Relaxed structures from a DFT study of CCCHCC adsorbed on Al/Co-terminated CoAl(110)

They can include metastable forms and reference structures, such as a clean host or a free molecule. Learned potentials proposed many of the starting structures, and made any amorphous part.

A slab (Al32C5Co32H), relaxed in rev-vdW-DF2 with the first 32 atoms held:
70
Lattice="9.8332 0 0 -3.2777 9.2708 0 0 0 22.5" pbc="T T F"
Al 0 0 6
Co 2.458 0 6
Al 4.917 0 6
Co 7.375 0 6
Co -0.819 2.318 6
Al 1.639 2.318 6
Co 4.097 2.318 6
Al 6.555 2.318 6
Al -1.639 4.635 6
Co 0.819 4.635 6
Al 3.278 4.635 6
Co 5.736 4.635 6
Co -2.458 6.953 6
Al 0 6.953 6
Co 2.458 6.953 6
Al 4.917 6.953 6
Co 0.819 1.159 8.007
Al 3.278 1.159 8.007
Co 5.736 1.159 8.007
Al 8.194 1.159 8.007
Al 0 3.477 8.007
Co 2.458 3.477 8.007
Al 4.917 3.477 8.007
Co 7.375 3.477 8.007
Co -0.819 5.794 8.007
Al 1.639 5.794 8.007
Co 4.097 5.794 8.007
Al 6.555 5.794 8.007
Al -1.639 8.112 8.007
Co 0.819 8.112 8.007
Al 3.278 8.112 8.007
Co 5.736 8.112 8.007
Al 0.005 0.006 9.993
Al 4.915 0.003 10.012
Co 7.369 0.013 9.996
Al 1.624 2.305 10.006
Co 4.099 2.327 10.036
Al 6.553 2.325 10.029
Co 9.009 2.322 9.999
Co 0.824 4.621 10.005
Al 3.274 4.636 9.992
Co 5.706 4.645 10.034
Al 8.182 4.633 10
Co -2.455 6.955 9.993
Al -0.007 6.958 10.024
Co 2.463 6.956 10.028
Al 4.937 6.957 10.008
Co -0.809 9.259 10.01
Co 0.788 1.144 11.938
Co 7.371 3.51 11.942
Co -0.869 5.763 11.924
Co 5.789 8.164 11.916
Co 5.628 1.147 12.031
Co 2.475 3.51 12.002
Co 4.061 5.775 12.026
Al 3.415 8.108 12.023
Co 0.807 8.187 12.035
Al 3.195 1.194 12.097
Al 8.167 1.187 12.126
Al 1.508 5.815 12.055
Al 6.542 5.82 12.123
Al -1.631 8.102 12.14
Al -0.006 3.468 12.153
Al 4.951 3.464 12.21
C 3.228 4.537 13.302
C 2.105 9.17 13.342
C 3.079 5.823 13.724
C 1.995 7.963 13.814
C 2.205 6.677 14.386
H 1.599 6.335 15.233

A slab (Al32C5Co32H), relaxed in rev-vdW-DF2 with the first 32 atoms held:
70
Lattice="9.8332 0 0 -3.2777 9.2708 0 0 0 22.5" pbc="T T F"
Al 0 0 6
Co 2.458 0 6
Al 4.917 0 6
Co 7.375 0 6
Co -0.819 2.318 6
Al 1.639 2.318 6
Co 4.097 2.318 6
Al 6.555 2.318 6
Al -1.639 4.635 6
Co 0.819 4.635 6
Al 3.278 4.635 6
Co 5.736 4.635 6
Co -2.458 6.953 6
Al 0 6.953 6
Co 2.458 6.953 6
Al 4.917 6.953 6
Co 0.819 1.159 8.007
Al 3.278 1.159 8.007
Co 5.736 1.159 8.007
Al 8.194 1.159 8.007
Al 0 3.477 8.007
Co 2.458 3.477 8.007
Al 4.917 3.477 8.007
Co 7.375 3.477 8.007
Co -0.819 5.794 8.007
Al 1.639 5.794 8.007
Co 4.097 5.794 8.007
Al 6.555 5.794 8.007
Al -1.639 8.112 8.007
Co 0.819 8.112 8.007
Al 3.278 8.112 8.007
Co 5.736 8.112 8.007
Co 2.46 0.01 10.036
Al 4.914 0.008 10.029
Co 7.369 0.004 9.999
Al 1.635 2.318 9.992
Co 4.066 2.328 10.035
Al 6.543 2.315 10
Co 9.018 2.303 10.004
Co 0.824 4.638 10.028
Al 3.298 4.639 10.008
Co 5.739 4.638 9.992
Al 8.187 4.64 10.024
Co -2.448 6.942 10.01
Al -0.002 6.956 10.012
Co 2.452 6.967 9.997
Al 4.921 6.96 9.993
Al 6.54 9.258 10.006
Co 5.731 1.192 11.943
Co 7.324 3.446 11.924
Co 4.15 5.846 11.915
Co 5.704 8.098 11.938
Co 0.834 1.192 12.002
Co 2.421 3.458 12.025
Al 1.776 5.791 12.023
Co -0.834 5.869 12.034
Co 0.71 8.1 12.032
Al -0.132 3.498 12.056
Al 4.903 3.503 12.123
Al 6.562 5.785 12.14
Al -1.722 8.147 12.097
Al 3.25 8.14 12.127
Al 3.311 1.147 12.213
Al 8.187 1.151 12.153
C 1.594 2.218 13.3
C 0.464 6.852 13.342
C 1.437 3.504 13.721
C 0.35 5.643 13.809
C 0.561 4.356 14.381
H -0.046 4.013 15.227

A slab (Al32C5Co32H), relaxed in rev-vdW-DF2 with the first 32 atoms held:
70
Lattice="9.8332 0 0 -3.2777 9.2708 0 0 0 22.5" pbc="T T F"
Al 0 0 6
Co 2.458 0 6
Al 4.917 0 6
Co 7.375 0 6
Co -0.819 2.318 6
Al 1.639 2.318 6
Co 4.097 2.318 6
Al 6.555 2.318 6
Al -1.639 4.635 6
Co 0.819 4.635 6
Al 3.278 4.635 6
Co 5.736 4.635 6
Co -2.458 6.953 6
Al 0 6.953 6
Co 2.458 6.953 6
Al 4.917 6.953 6
Co 0.819 1.159 8.007
Al 3.278 1.159 8.007
Co 5.736 1.159 8.007
Al 8.194 1.159 8.007
Al 0 3.477 8.007
Co 2.458 3.477 8.007
Al 4.917 3.477 8.007
Co 7.375 3.477 8.007
Co -0.819 5.794 8.007
Al 1.639 5.794 8.007
Co 4.097 5.794 8.007
Al 6.555 5.794 8.007
Al -1.639 8.112 8.007
Co 0.819 8.112 8.007
Al 3.278 8.112 8.007
Co 5.736 8.112 8.007
Al 0.017 0.007 9.978
Co 7.387 0.01 9.984
Co -0.82 2.325 9.994
Al 1.638 2.327 10.05
Co 0.819 4.621 9.978
Al 3.287 4.635 10.006
Co 5.721 4.632 10.032
Al 8.18 4.624 9.988
Co -2.455 6.949 9.988
Co 2.458 6.947 9.995
Al 4.946 6.944 9.995
Al -0.021 6.967 9.997
Al 1.642 9.262 10.013
Co 2.482 0.012 10.052
Co 4.085 2.3 10.088
Al 6.552 2.299 10.053
Co 0.763 1.123 11.93
Co -0.886 5.753 11.895
Al 1.47 5.811 11.948
Co 5.833 8.148 11.902
Co 7.414 3.499 11.954
Co 4.138 5.775 12.022
Co 0.824 8.127 12.025
Al 3.481 8.059 11.963
Co 5.729 0.941 12.083
Al 8.201 1.175 12.128
Al 5.015 3.401 12.129
Al 0.028 3.461 12.138
Co 2.564 3.615 12.072
Al 6.556 5.804 12.149
Al -1.619 8.101 12.137
Al 3.101 1.283 12.309
C 2.851 4.94 13.308
C 4.397 0.398 13.418
C 2.068 8.698 13.499
C 2.887 6.258 13.559
C 1.973 7.322 13.932
H 1.228 7.096 14.705

A slab (Al32C5Co32H), relaxed in rev-vdW-DF2 with the first 32 atoms held:
70
Lattice="9.8332 0 0 -3.2777 9.2708 0 0 0 22.5" pbc="T T F"
Al 0 0 6
Co 2.458 0 6
Al 4.917 0 6
Co 7.375 0 6
Co -0.819 2.318 6
Al 1.639 2.318 6
Co 4.097 2.318 6
Al 6.555 2.318 6
Al -1.639 4.635 6
Co 0.819 4.635 6
Al 3.278 4.635 6
Co 5.736 4.635 6
Co -2.458 6.953 6
Al 0 6.953 6
Co 2.458 6.953 6
Al 4.917 6.953 6
Co 0.819 1.159 8.007
Al 3.278 1.159 8.007
Co 5.736 1.159 8.007
Al 8.194 1.159 8.007
Al 0 3.477 8.007
Co 2.458 3.477 8.007
Al 4.917 3.477 8.007
Co 7.375 3.477 8.007
Co -0.819 5.794 8.007
Al 1.639 5.794 8.007
Co 4.097 5.794 8.007
Al 6.555 5.794 8.007
Al -1.639 8.112 8.007
Co 0.819 8.112 8.007
Al 3.278 8.112 8.007
Co 5.736 8.112 8.007
Co 7.369 0.02 10.048
Al 1.631 2.319 10.013
Co 4.088 2.305 9.976
Al 6.575 2.309 9.991
Co 9.01 2.3 10.038
Al -1.621 4.629 10.003
Co 0.84 4.636 10.048
Al 3.263 4.651 9.991
Co 5.749 4.654 9.984
Co 2.442 6.944 10.038
Co 7.367 6.943 9.992
Al -0.011 6.95 10.022
Al 4.904 6.968 10.004
Co -0.821 9.269 9.987
Al 1.643 9.264 10.013
Al 6.556 9.259 10.022
Co 0.84 1.151 11.935
Al 4.942 3.512 11.877
Co -0.852 5.764 11.942
Co 0.805 8.129 11.935
Co 5.719 8.072 11.943
Co 5.734 1.239 12.012
Co 7.368 3.428 11.992
Co 2.534 3.502 12.012
Co 4.053 5.771 11.992
Al 3.28 1.163 12.086
Al 0.014 3.47 12.113
Al 6.546 5.781 12.131
Al -1.652 8.094 12.115
Al 3.266 8.123 12.113
Al 8.298 1.076 12.34
Al 1.526 5.865 12.34
C 6.939 2.052 13.396
C 2.899 4.908 13.396
C 5.636 2.365 13.622
C 3.628 3.784 13.623
C 4.779 3.282 14.279
H 5.18 3.849 15.127

A slab (Al32C5Co32H), relaxed in rev-vdW-DF2 with the first 32 atoms held:
70
Lattice="9.8332 0 0 -3.2777 9.2708 0 0 0 22.5" pbc="T T F"
Al 0 0 6
Co 2.458 0 6
Al 4.917 0 6
Co 7.375 0 6
Co -0.819 2.318 6
Al 1.639 2.318 6
Co 4.097 2.318 6
Al 6.555 2.318 6
Al -1.639 4.635 6
Co 0.819 4.635 6
Al 3.278 4.635 6
Co 5.736 4.635 6
Co -2.458 6.953 6
Al 0 6.953 6
Co 2.458 6.953 6
Al 4.917 6.953 6
Co 0.819 1.159 8.007
Al 3.278 1.159 8.007
Co 5.736 1.159 8.007
Al 8.194 1.159 8.007
Al 0 3.477 8.007
Co 2.458 3.477 8.007
Al 4.917 3.477 8.007
Co 7.375 3.477 8.007
Co -0.819 5.794 8.007
Al 1.639 5.794 8.007
Co 4.097 5.794 8.007
Al 6.555 5.794 8.007
Al -1.639 8.112 8.007
Co 0.819 8.112 8.007
Al 3.278 8.112 8.007
Co 5.736 8.112 8.007
Al 6.562 2.313 9.932
Co 7.364 0 9.985
Co -0.823 2.328 9.985
Al 1.643 2.319 10.012
Co 4.111 2.3 10.006
Al -1.623 4.648 10.006
Al 3.272 4.639 9.99
Co 5.758 4.628 10.006
Co 0.799 4.661 10.04
Co -2.43 6.931 10.039
Al 4.916 6.949 10.012
Co 2.427 6.964 10.04
Al -3.262 9.26 9.989
Co -0.789 9.251 10.039
Al 1.632 9.251 10.006
Al 0 6.953 10.141
Co 0.828 1.108 11.915
Co 5.852 1.17 11.89
Co 7.403 3.364 11.89
Co 2.481 3.521 11.92
Co 4.063 5.758 11.92
Co 5.787 8.121 11.915
Al 8.277 1.1 12.082
Al 0.09 3.385 12.128
Al 4.891 3.495 12.083
Al 3.394 8.057 12.128
Al 3.193 1.25 12.154
Co -1.005 5.539 12.207
Al 1.589 5.83 12.177
Al 6.441 5.843 12.154
Al -1.594 8.08 12.16
Co 0.999 8.372 12.207
C 4.907 0.418 13.407
C 7.797 4.505 13.407
C 5.586 1.524 13.784
C 6.981 3.496 13.785
C 6.152 2.603 14.498
H 5.953 2.743 15.567
